Relaxed structures from a DFT study of Si at the coincidence interface of Mo(110) with Ta-terminated WC-type TaN(0001)

They can include metastable forms and reference structures, such as a clean host or a free molecule. Learned potentials proposed many of the starting structures, and made any amorphous part.

A periodic cell (Mo90N42SiTa56), relaxed in r2SCAN with the first 43 atoms held:
189
Lattice="0 7.7175 0 -13.6428 0 0 -0.8689 -1.413 24.5561" pbc="T T T"
Mo -1.758 2.197 0.004
N -2.921 0.584 20.647
N -0.978 2.755 20.648
N -3.889 3.339 20.65
N -1.952 5.534 20.647
N -7.773 -1.166 20.66
N -10.701 -0.664 20.681
N -13.643 -0.034 20.654
N -5.828 1.098 20.654
N -8.746 1.564 20.668
N -11.68 2.104 20.679
N -6.8 3.826 20.656
N -9.723 4.302 20.677
N -12.662 4.89 20.669
N -4.857 6.083 20.653
Ta -3.247 -0.994 22.13
Ta -6.16 -0.54 22.134
Ta -9.056 -0.163 22.14
Ta -11.999 0.39 22.127
Ta -1.297 1.133 22.113
Ta -4.219 1.757 22.135
Ta -7.124 2.152 22.134
Ta -10.029 2.562 22.143
Ta -12.984 3.204 22.12
Ta -2.275 3.939 22.121
Ta -5.192 4.478 22.135
Ta -8.088 4.849 22.136
Ta -11.01 5.319 22.138
Ta -13.963 6.031 22.116
Mo -5.319 0.777 24.472
Mo -13.533 0.854 24.507
Mo -8.064 0.914 24.455
Mo -10.793 0.975 24.521
Mo -3.522 3.332 24.538
Mo -14.448 3.413 24.513
Mo -6.231 3.389 24.458
Mo -11.696 3.512 24.545
Mo -8.98 3.528 24.464
Mo -4.416 5.9 24.501
Mo -12.614 6.034 24.532
Mo -7.147 6.01 24.453
Mo -1.721 5.962 24.546
Mo -9.89 6.125 24.488
Mo -8.104 1.011 2.134
Mo -5.388 0.979 2.127
Mo -9.012 3.588 2.148
Mo -6.293 3.563 2.121
Mo -7.198 6.147 2.124
Mo -4.482 6.118 2.141
Mo -13.564 0.981 2.209
Mo -10.837 1.012 2.172
Mo -2.659 0.961 2.17
Mo -3.574 3.536 2.159
Mo -0.83 3.543 2.193
Mo -11.75 3.579 2.191
Mo -12.66 6.14 2.206
Mo -1.743 6.109 2.181
Mo -9.922 6.162 2.16
Mo -12.654 2.273 4.386
Mo -9.923 2.284 4.382
Mo -7.209 2.28 4.365
Mo -4.486 2.261 4.366
Mo -1.756 2.265 4.389
Mo -13.572 4.848 4.392
Mo -5.398 4.843 4.362
Mo -2.669 4.836 4.375
Mo -10.833 4.857 4.392
Mo -8.114 4.856 4.369
Mo -11.742 7.423 4.396
Mo -9.016 7.429 4.375
Mo -6.307 7.422 4.359
Mo -3.575 7.405 4.375
Mo -0.844 7.417 4.397
Mo -13.569 0.982 6.614
Mo -10.825 0.998 6.608
Mo -8.114 0.991 6.615
Mo -5.403 0.969 6.607
Mo -2.669 0.964 6.611
Mo -6.311 3.548 6.607
Mo -3.588 3.533 6.577
Mo -11.741 3.583 6.595
Mo -9.016 3.571 6.617
Mo -0.839 3.555 6.582
Mo -9.926 6.15 6.623
Mo -7.215 6.13 6.612
Mo -4.506 6.123 6.586
Mo -1.753 6.13 6.607
Mo -12.658 6.151 6.623
Mo -12.604 2.346 8.743
Mo -2.73 4.755 8.708
Mo -3.591 -0.359 8.818
Mo -11.732 -0.251 8.836
Mo -6.317 -0.321 8.845
Mo -4.518 2.216 8.811
Mo -1.75 2.241 8.796
Mo -9.896 2.311 8.844
Mo -5.437 4.802 8.815
Mo -13.579 4.866 8.811
Mo -10.81 4.887 8.834
Mo -9.01 -0.28 8.863
Mo -0.85 -0.311 8.883
Mo -7.214 2.263 8.862
Mo -8.115 4.856 8.867
Mo -13.293 1.369 10.94
Mo -2.068 5.663 10.934
Mo -2.751 0.975 10.99
Mo -3.677 3.415 10.995
Mo -0.842 3.521 11.03
Mo -11.666 3.701 11.032
Mo -4.582 6.011 11.025
Mo -12.593 6.147 11
Mo -5.409 0.874 11.078
Mo -8.096 1.001 11.119
Mo -10.755 1.108 11.071
Mo -6.303 3.474 11.106
Mo -9.009 3.63 11.12
Mo -7.21 6.1 11.114
Mo -9.91 6.239 11.104
Si -0.892 -0.336 11.794
Ta -12.06 0.339 13.448
Ta -3.202 6.715 13.434
Ta -6.164 -0.508 13.455
Ta -9.072 -0.133 13.457
Ta -4.226 1.757 13.459
Ta -7.136 2.188 13.462
Ta -10.033 2.579 13.45
Ta -12.954 3.161 13.487
Ta -2.292 3.898 13.485
Ta -5.197 4.5 13.452
Ta -8.095 4.888 13.46
Ta -11.005 5.32 13.46
Ta -1.306 1.208 13.586
Ta -13.931 5.874 13.578
N -10.702 -0.654 14.91
N -5.829 1.11 14.939
N -8.748 1.579 14.932
N -11.671 2.093 14.919
N -6.799 3.842 14.938
N -9.715 4.314 14.926
N -4.844 6.098 14.925
N -7.773 6.569 14.934
N -13.633 -0.055 14.971
N -2.914 0.585 14.96
N -0.958 2.766 14.997
N -3.896 3.34 14.952
N -12.63 4.865 14.964
N -1.958 5.519 14.966
Ta -6.158 -0.565 16.35
Ta -9.08 -0.064 16.352
Ta -12.002 0.479 16.357
Ta -1.288 1.081 16.392
Ta -4.217 1.658 16.36
Ta -7.133 2.174 16.354
Ta -10.052 2.68 16.353
Ta -12.971 3.249 16.375
Ta -2.269 3.855 16.373
Ta -5.188 4.409 16.353
Ta -8.104 4.914 16.354
Ta -11.021 5.436 16.359
Ta -13.955 6.024 16.388
Ta -3.241 6.62 16.356
N -10.702 -0.622 17.801
N -13.626 -0.039 17.811
N -2.918 0.548 17.805
N -5.835 1.085 17.798
N -8.754 1.593 17.8
N -11.675 2.137 17.804
N -0.962 2.737 17.813
N -3.891 3.308 17.802
N -6.806 3.827 17.798
N -9.727 4.341 17.801
N -12.65 4.905 17.811
N -1.943 5.505 17.808
N -4.86 6.059 17.796
N -7.779 6.568 17.798
Ta -3.243 -1.1 19.241
Ta -6.161 -0.572 19.239
Ta -9.081 -0.07 19.245
Ta -12.004 0.482 19.247
Ta -1.291 1.086 19.246
Ta -4.216 1.655 19.241
Ta -7.134 2.167 19.241
Ta -10.056 2.678 19.247
Ta -12.98 3.254 19.249
Ta -2.268 3.855 19.243
Ta -5.189 4.404 19.24
Ta -8.107 4.906 19.242
Ta -11.03 5.434 19.249
Ta -13.957 6.029 19.248

A periodic cell (Mo89N42SiTa56), relaxed in r2SCAN with the first 43 atoms held:
188
Lattice="0 7.7175 0 -13.6428 0 0 -0.8689 -1.413 24.5561" pbc="T T T"
Mo -1.758 2.197 0.004
N -2.921 0.584 20.647
N -0.978 2.755 20.648
N -3.889 3.339 20.65
N -1.952 5.534 20.647
N -7.773 -1.166 20.66
N -10.701 -0.664 20.681
N -13.643 -0.034 20.654
N -5.828 1.098 20.654
N -8.746 1.564 20.668
N -11.68 2.104 20.679
N -6.8 3.826 20.656
N -9.723 4.302 20.677
N -12.662 4.89 20.669
N -4.857 6.083 20.653
Ta -3.247 -0.994 22.13
Ta -6.16 -0.54 22.134
Ta -9.056 -0.163 22.14
Ta -11.999 0.39 22.127
Ta -1.297 1.133 22.113
Ta -4.219 1.757 22.135
Ta -7.124 2.152 22.134
Ta -10.029 2.562 22.143
Ta -12.984 3.204 22.12
Ta -2.275 3.939 22.121
Ta -5.192 4.478 22.135
Ta -8.088 4.849 22.136
Ta -11.01 5.319 22.138
Ta -13.963 6.031 22.116
Mo -5.319 0.777 24.472
Mo -13.533 0.854 24.507
Mo -8.064 0.914 24.455
Mo -10.793 0.975 24.521
Mo -3.522 3.332 24.538
Mo -14.448 3.413 24.513
Mo -6.231 3.389 24.458
Mo -11.696 3.512 24.545
Mo -8.98 3.528 24.464
Mo -4.416 5.9 24.501
Mo -12.614 6.034 24.532
Mo -7.147 6.01 24.453
Mo -1.721 5.962 24.546
Mo -9.89 6.125 24.488
Mo -5.388 0.99 2.137
Mo -6.294 3.574 2.136
Mo -7.201 6.158 2.139
Mo -13.562 0.996 2.217
Mo -10.839 1.025 2.186
Mo -8.104 1.02 2.15
Mo -2.661 0.976 2.183
Mo -11.75 3.591 2.205
Mo -9.013 3.596 2.159
Mo -3.574 3.551 2.167
Mo -0.831 3.556 2.206
Mo -4.482 6.128 2.154
Mo -1.742 6.124 2.19
Mo -12.66 6.153 2.222
Mo -9.921 6.17 2.176
Mo -12.658 2.301 4.416
Mo -9.923 2.304 4.409
Mo -7.21 2.299 4.386
Mo -4.489 2.291 4.395
Mo -1.754 2.297 4.408
Mo -13.573 4.874 4.416
Mo -10.831 4.874 4.413
Mo -8.11 4.877 4.399
Mo -5.397 4.866 4.386
Mo -2.668 4.862 4.402
Mo -11.741 7.447 4.414
Mo -6.304 7.443 4.388
Mo -3.578 7.433 4.394
Mo -0.847 7.445 4.42
Mo -9.02 7.452 4.4
Mo -13.569 1.022 6.637
Mo -5.399 1.019 6.633
Mo -2.676 1.022 6.628
Mo -11.747 3.602 6.646
Mo -6.306 3.592 6.642
Mo -3.582 3.592 6.622
Mo -0.856 3.599 6.645
Mo -12.657 6.168 6.639
Mo -7.213 6.165 6.644
Mo -4.49 6.16 6.625
Mo -1.759 6.165 6.629
Mo -10.84 1.032 6.651
Mo -8.101 1.019 6.666
Mo -9.022 3.597 6.652
Mo -9.93 6.176 6.653
Mo -3.57 -0.266 8.833
Mo -0.85 -0.248 8.823
Mo -1.757 2.318 8.821
Mo -13.585 4.907 8.843
Mo -6.28 -0.289 8.902
Mo -11.747 -0.236 8.875
Mo -9.022 -0.24 8.895
Mo -12.67 2.342 8.861
Mo -9.927 2.332 8.894
Mo -7.213 2.306 8.892
Mo -4.483 2.292 8.861
Mo -10.837 4.915 8.882
Mo -8.116 4.885 8.897
Mo -5.408 4.854 8.85
Mo -2.696 4.894 8.867
Mo -2.703 0.982 11.042
Mo -3.587 3.544 11.049
Mo -12.669 6.258 11.045
Mo -5.383 0.936 11.09
Mo -8.092 1.05 11.13
Mo -13.585 1.06 11.058
Mo -10.848 1.148 11.101
Mo -6.248 3.552 11.118
Mo -0.869 3.59 11.086
Mo -11.754 3.722 11.07
Mo -9.023 3.656 11.13
Mo -7.211 6.138 11.115
Si -4.551 6.073 11.063
Mo -1.789 6.161 11.081
Mo -9.932 6.273 11.122
Ta -6.146 -0.519 13.442
Ta -11.975 0.348 13.45
Ta -10.012 2.587 13.45
Ta -10.987 5.314 13.446
Ta -3.25 6.645 13.428
Ta -9.047 -0.122 13.456
Ta -1.293 1.047 13.47
Ta -4.213 1.744 13.457
Ta -7.122 2.205 13.457
Ta -12.957 3.135 13.46
Ta -2.246 3.853 13.488
Ta -5.185 4.487 13.461
Ta -8.083 4.899 13.456
Ta -13.948 5.943 13.465
N -10.685 -0.667 14.913
N -13.627 -0.083 14.916
N -2.921 0.545 14.924
N -5.825 1.099 14.929
N -8.734 1.577 14.932
N -11.665 2.083 14.908
N -0.963 2.706 14.935
N -3.89 3.321 14.941
N -6.791 3.838 14.935
N -9.708 4.309 14.922
N -12.645 4.851 14.909
N -1.949 5.498 14.928
N -4.862 6.08 14.939
N -7.761 6.569 14.933
Ta -12.001 0.467 16.344
Ta -1.285 1.06 16.348
Ta -4.21 1.64 16.35
Ta -10.051 2.675 16.348
Ta -12.976 3.233 16.347
Ta -11.026 5.426 16.346
Ta -13.951 6.006 16.346
Ta -3.236 6.599 16.344
Ta -6.157 -0.574 16.35
Ta -9.076 -0.069 16.351
Ta -7.129 2.167 16.352
Ta -2.261 3.834 16.355
Ta -5.182 4.397 16.354
Ta -8.102 4.908 16.352
N -10.703 -0.629 17.794
N -13.628 -0.051 17.788
N -2.911 0.536 17.789
N -5.831 1.078 17.794
N -8.752 1.589 17.797
N -11.677 2.131 17.792
N -0.959 2.72 17.791
N -3.885 3.297 17.793
N -6.803 3.822 17.796
N -9.728 4.336 17.796
N -12.652 4.897 17.791
N -1.936 5.492 17.789
N -4.857 6.05 17.793
N -7.778 6.564 17.796
Ta -3.239 -1.105 19.234
Ta -6.159 -0.575 19.238
Ta -9.082 -0.073 19.243
Ta -12.006 0.478 19.239
Ta -1.29 1.079 19.232
Ta -4.213 1.65 19.236
Ta -7.132 2.164 19.24
Ta -10.057 2.675 19.244
Ta -12.981 3.25 19.237
Ta -2.265 3.849 19.234
Ta -5.186 4.4 19.238
Ta -8.107 4.903 19.241
Ta -11.032 5.431 19.243
Ta -13.957 6.024 19.234

A periodic cell (Mo89N42SiTa56), relaxed in r2SCAN with the first 43 atoms held:
188
Lattice="0 7.7175 0 -13.6428 0 0 -0.8689 -1.413 24.5561" pbc="T T T"
Mo -1.758 2.197 0.004
N -2.921 0.584 20.647
N -0.978 2.755 20.648
N -3.889 3.339 20.65
N -1.952 5.534 20.647
N -7.773 -1.166 20.66
N -10.701 -0.664 20.681
N -13.643 -0.034 20.654
N -5.828 1.098 20.654
N -8.746 1.564 20.668
N -11.68 2.104 20.679
N -6.8 3.826 20.656
N -9.723 4.302 20.677
N -12.662 4.89 20.669
N -4.857 6.083 20.653
Ta -3.247 -0.994 22.13
Ta -6.16 -0.54 22.134
Ta -9.056 -0.163 22.14
Ta -11.999 0.39 22.127
Ta -1.297 1.133 22.113
Ta -4.219 1.757 22.135
Ta -7.124 2.152 22.134
Ta -10.029 2.562 22.143
Ta -12.984 3.204 22.12
Ta -2.275 3.939 22.121
Ta -5.192 4.478 22.135
Ta -8.088 4.849 22.136
Ta -11.01 5.319 22.138
Ta -13.963 6.031 22.116
Mo -5.319 0.777 24.472
Mo -13.533 0.854 24.507
Mo -8.064 0.914 24.455
Mo -10.793 0.975 24.521
Mo -3.522 3.332 24.538
Mo -14.448 3.413 24.513
Mo -6.231 3.389 24.458
Mo -11.696 3.512 24.545
Mo -8.98 3.528 24.464
Mo -4.416 5.9 24.501
Mo -12.614 6.034 24.532
Mo -7.147 6.01 24.453
Mo -1.721 5.962 24.546
Mo -9.89 6.125 24.488
Mo -8.098 0.994 2.15
Mo -5.381 0.965 2.144
Mo -6.288 3.549 2.135
Mo -7.191 6.131 2.142
Mo -2.656 0.946 2.179
Mo -13.56 0.966 2.22
Mo -10.83 0.996 2.184
Mo -3.569 3.522 2.172
Mo -0.826 3.528 2.204
Mo -11.745 3.562 2.204
Mo -9.004 3.569 2.162
Mo -12.653 6.124 2.218
Mo -9.917 6.142 2.175
Mo -4.478 6.101 2.155
Mo -1.739 6.093 2.193
Mo -12.642 2.247 4.411
Mo -7.193 2.248 4.392
Mo -4.477 2.234 4.389
Mo -1.746 2.239 4.415
Mo -9.912 2.254 4.408
Mo -13.561 4.817 4.415
Mo -10.818 4.823 4.41
Mo -8.098 4.825 4.396
Mo -5.381 4.813 4.396
Mo -2.658 4.805 4.404
Mo -11.731 7.393 4.416
Mo -9.003 7.401 4.402
Mo -6.291 7.391 4.39
Mo -3.566 7.378 4.399
Mo -0.833 7.388 4.414
Mo -13.557 0.94 6.633
Mo -10.818 0.95 6.646
Mo -2.652 0.937 6.631
Mo -3.561 3.504 6.635
Mo -0.828 3.511 6.628
Mo -12.638 6.087 6.634
Mo -9.91 6.097 6.649
Mo -4.471 6.076 6.638
Mo -1.741 6.081 6.627
Mo -8.095 0.946 6.653
Mo -5.365 0.927 6.66
Mo -11.739 3.525 6.651
Mo -9.002 3.521 6.651
Mo -6.282 3.507 6.652
Mo -7.189 6.086 6.651
Mo -0.817 -0.371 8.831
Mo -12.647 2.231 8.834
Mo -1.719 2.182 8.84
Mo -2.649 4.74 8.846
Mo -6.275 -0.368 8.892
Mo -3.526 -0.415 8.878
Mo -11.729 -0.325 8.857
Mo -8.992 -0.344 8.898
Mo -9.899 2.242 8.885
Mo -7.181 2.211 8.905
Mo -4.456 2.18 8.878
Mo -13.583 4.811 8.854
Mo -10.811 4.81 8.869
Mo -8.09 4.803 8.902
Mo -5.372 4.754 8.878
Mo -11.725 3.559 11.04
Mo -12.646 6.075 11.045
Mo -5.324 0.824 11.111
Mo -2.627 0.788 11.05
Mo -13.571 0.892 11.097
Mo -10.819 1.035 11.07
Mo -8.08 0.959 11.134
Mo -6.249 3.432 11.127
Mo -3.518 3.368 11.065
Mo -0.82 3.422 11.078
Mo -8.998 3.582 11.129
Mo -4.443 5.937 11.073
Si -1.761 5.936 11.059
Mo -7.156 6.055 11.134
Mo -9.922 6.184 11.103
Ta -9.071 -0.13 13.449
Ta -10.042 2.593 13.444
Ta -11.025 5.342 13.445
Ta -14.01 6.084 13.428
Ta -3.256 6.746 13.432
Ta -6.172 -0.518 13.458
Ta -12.017 0.408 13.46
Ta -1.317 1.195 13.488
Ta -4.239 1.787 13.458
Ta -7.133 2.18 13.457
Ta -12.994 3.246 13.462
Ta -2.302 3.969 13.473
Ta -5.207 4.497 13.456
Ta -8.097 4.881 13.454
N -10.713 -0.641 14.907
N -13.655 -0.007 14.924
N -2.934 0.606 14.93
N -5.838 1.117 14.937
N -8.757 1.587 14.923
N -11.694 2.129 14.904
N -0.99 2.788 14.946
N -3.902 3.361 14.943
N -6.809 3.846 14.936
N -9.736 4.327 14.913
N -12.684 4.925 14.902
N -1.969 5.559 14.939
N -4.864 6.106 14.932
N -7.782 6.573 14.929
Ta -9.093 -0.054 16.347
Ta -12.017 0.503 16.345
Ta -10.069 2.696 16.344
Ta -12.993 3.278 16.345
Ta -8.119 4.921 16.349
Ta -11.045 5.455 16.341
Ta -13.97 6.053 16.34
Ta -3.251 6.637 16.346
Ta -6.17 -0.556 16.351
Ta -1.302 1.106 16.355
Ta -4.225 1.671 16.352
Ta -7.145 2.182 16.351
Ta -2.277 3.877 16.355
Ta -5.198 4.421 16.353
N -10.714 -0.61 17.792
N -13.639 -0.024 17.79
N -2.921 0.561 17.792
N -5.841 1.093 17.795
N -8.765 1.602 17.794
N -11.689 2.154 17.792
N -0.97 2.751 17.793
N -3.894 3.318 17.795
N -6.815 3.834 17.795
N -9.74 4.351 17.793
N -12.666 4.925 17.789
N -1.946 5.52 17.791
N -4.866 6.067 17.793
N -7.79 6.575 17.795
Ta -3.245 -1.094 19.235
Ta -6.165 -0.568 19.238
Ta -9.088 -0.065 19.241
Ta -12.012 0.491 19.238
Ta -1.295 1.094 19.233
Ta -4.218 1.661 19.237
Ta -7.139 2.171 19.239
Ta -10.063 2.684 19.242
Ta -12.987 3.264 19.236
Ta -2.27 3.863 19.235
Ta -5.192 4.408 19.238
Ta -8.113 4.91 19.24
Ta -11.038 5.442 19.241
Ta -13.962 6.038 19.233

A slab (Mo90N42SiTa56), relaxed in r2SCAN with the first 43 atoms held:
189
Lattice="0 7.7175 0 -13.6428 0 0 0 0 35.09" pbc="T T F"
N -2.921 0.584 13.675
N -5.828 1.098 13.682
N -8.746 1.564 13.696
N -11.68 2.104 13.707
N -0.978 2.755 13.675
N -3.889 3.339 13.678
N -6.8 3.826 13.684
N -9.723 4.302 13.704
N -12.662 4.89 13.697
N -1.952 5.534 13.675
N -4.857 6.083 13.681
N -7.773 6.551 13.688
N -10.701 7.053 13.709
N 0 7.683 13.682
Ta -1.297 1.133 15.141
Ta -12.984 3.204 15.148
Ta -2.275 3.939 15.149
Ta -0.32 6.031 15.143
Ta -11.999 0.39 15.154
Ta -4.219 1.757 15.163
Ta -7.124 2.152 15.162
Ta -10.029 2.562 15.171
Ta -5.192 4.478 15.163
Ta -8.088 4.849 15.164
Ta -11.01 5.319 15.166
Ta -3.247 6.723 15.158
Ta -6.16 7.177 15.162
Ta -9.056 7.554 15.168
Mo -5.319 0.777 17.499
Mo -13.533 0.854 17.535
Mo -8.064 0.914 17.482
Mo -10.793 0.975 17.549
Mo -6.231 3.389 17.485
Mo -0.805 3.413 17.541
Mo -8.98 3.528 17.492
Mo -4.416 5.9 17.528
Mo -7.147 6.01 17.481
Mo -9.89 6.125 17.516
Mo -2.626 0.784 17.587
Mo -3.522 3.332 17.566
Mo -11.696 3.512 17.573
Mo -12.614 6.034 17.56
Mo -1.721 5.962 17.573
Si -3.594 4.86 4.578
Ta -11.997 0.514 6.507
Ta -1.274 1.077 6.507
Ta -4.203 1.617 6.505
Ta -7.156 2.169 6.51
Ta -10.055 2.718 6.508
Ta -12.96 3.258 6.507
Ta -2.221 3.797 6.482
Ta -5.244 4.365 6.485
Ta -8.127 4.921 6.511
Ta -11.028 5.48 6.507
Ta -0.281 6.036 6.505
Ta -3.236 6.616 6.476
Ta -6.175 7.146 6.508
Ta -9.084 7.683 6.508
N -3.888 3.274 7.949
N -1.93 5.484 7.949
N -2.911 0.535 7.958
N -5.839 1.066 7.965
N -8.76 1.614 7.981
N -11.678 2.167 7.979
N -0.942 2.71 7.969
N -6.833 3.817 7.973
N -9.733 4.37 7.979
N -12.649 4.926 7.974
N -4.867 6.036 7.954
N -7.789 6.582 7.973
N -10.705 7.126 7.98
N -13.624 7.68 7.97
Ta -12.005 0.505 9.387
Ta -1.286 1.068 9.38
Ta -4.214 1.626 9.377
Ta -7.138 2.165 9.386
Ta -10.06 2.708 9.389
Ta -12.979 3.266 9.384
Ta -2.261 3.83 9.369
Ta -5.188 4.379 9.372
Ta -8.114 4.919 9.387
Ta -11.032 5.465 9.389
Ta -0.312 6.025 9.379
Ta -3.238 6.585 9.369
Ta -6.163 7.131 9.381
Ta -9.087 7.672 9.389
N -2.914 0.532 10.814
N -5.834 1.074 10.822
N -8.758 1.602 10.833
N -11.682 2.153 10.832
N -0.964 2.729 10.818
N -3.887 3.291 10.812
N -6.808 3.822 10.824
N -9.733 4.354 10.835
N -12.657 4.916 10.828
N -1.94 5.491 10.813
N -4.859 6.041 10.816
N -7.783 6.57 10.83
N -10.707 7.11 10.835
N -13.632 7.68 10.822
Ta -12.009 0.488 12.274
Ta -1.293 1.083 12.262
Ta -4.214 1.648 12.264
Ta -7.133 2.166 12.271
Ta -10.059 2.683 12.279
Ta -12.985 3.258 12.27
Ta -2.268 3.85 12.259
Ta -5.187 4.397 12.264
Ta -8.108 4.907 12.274
Ta -11.035 5.44 12.278
Ta -0.318 6.03 12.265
Ta -3.241 6.611 12.261
Ta -6.16 7.141 12.268
Ta -9.083 7.651 12.277
Mo -4.435 2.128 19.746
Mo -9.878 2.175 19.734
Mo -7.157 2.155 19.708
Mo -10.791 4.749 19.747
Mo -8.064 4.738 19.711
Mo -5.344 4.707 19.73
Mo -8.97 7.317 19.721
Mo -6.25 7.288 19.715
Mo -1.695 2.131 19.784
Mo -12.62 2.167 19.78
Mo -13.528 4.728 19.797
Mo -2.607 4.698 19.769
Mo -11.707 7.32 19.761
Mo -3.523 7.269 19.759
Mo -0.789 7.288 19.797
Mo -13.521 0.866 21.991
Mo -10.79 0.875 21.974
Mo -8.068 0.871 21.954
Mo -5.346 0.858 21.962
Mo -2.619 0.861 21.989
Mo -11.697 3.443 21.983
Mo -8.975 3.447 21.959
Mo -6.255 3.435 21.956
Mo -3.528 3.429 21.98
Mo -0.794 3.438 21.992
Mo -12.607 6.012 21.989
Mo -9.883 6.021 21.966
Mo -7.162 6.012 21.953
Mo -4.437 6 21.97
Mo -1.708 6.009 21.993
Mo -12.613 2.153 24.213
Mo -9.883 2.154 24.203
Mo -7.158 2.155 24.198
Mo -4.434 2.155 24.204
Mo -1.702 2.153 24.214
Mo -13.523 4.726 24.214
Mo -10.792 4.726 24.208
Mo -8.065 4.727 24.197
Mo -5.343 4.728 24.2
Mo -2.613 4.726 24.213
Mo -11.702 7.299 24.212
Mo -8.974 7.299 24.199
Mo -6.251 7.3 24.199
Mo -3.524 7.299 24.209
Mo -0.791 7.298 24.214
Mo -10.791 0.867 26.447
Mo -8.066 0.868 26.44
Mo -5.343 0.867 26.442
Mo -2.615 0.868 26.449
Mo -11.701 3.439 26.449
Mo -8.974 3.44 26.442
Mo -6.251 3.439 26.44
Mo -3.526 3.44 26.447
Mo -9.882 6.012 26.444
Mo -7.159 6.012 26.439
Mo -4.434 6.012 26.445
Mo -13.524 0.867 26.452
Mo -0.792 3.44 26.452
Mo -12.612 6.012 26.451
Mo -1.704 6.012 26.451
Mo -9.883 2.15 28.572
Mo -12.614 2.151 28.574
Mo -7.158 2.154 28.57
Mo -4.431 2.159 28.573
Mo -1.702 2.158 28.574
Mo -13.525 4.726 28.574
Mo -10.792 4.722 28.573
Mo -8.066 4.724 28.57
Mo -5.34 4.731 28.571
Mo -2.612 4.731 28.574
Mo -11.703 7.295 28.573
Mo -8.974 7.295 28.571
Mo -6.249 7.301 28.57
Mo -3.522 7.304 28.573
Mo -0.792 7.301 28.575
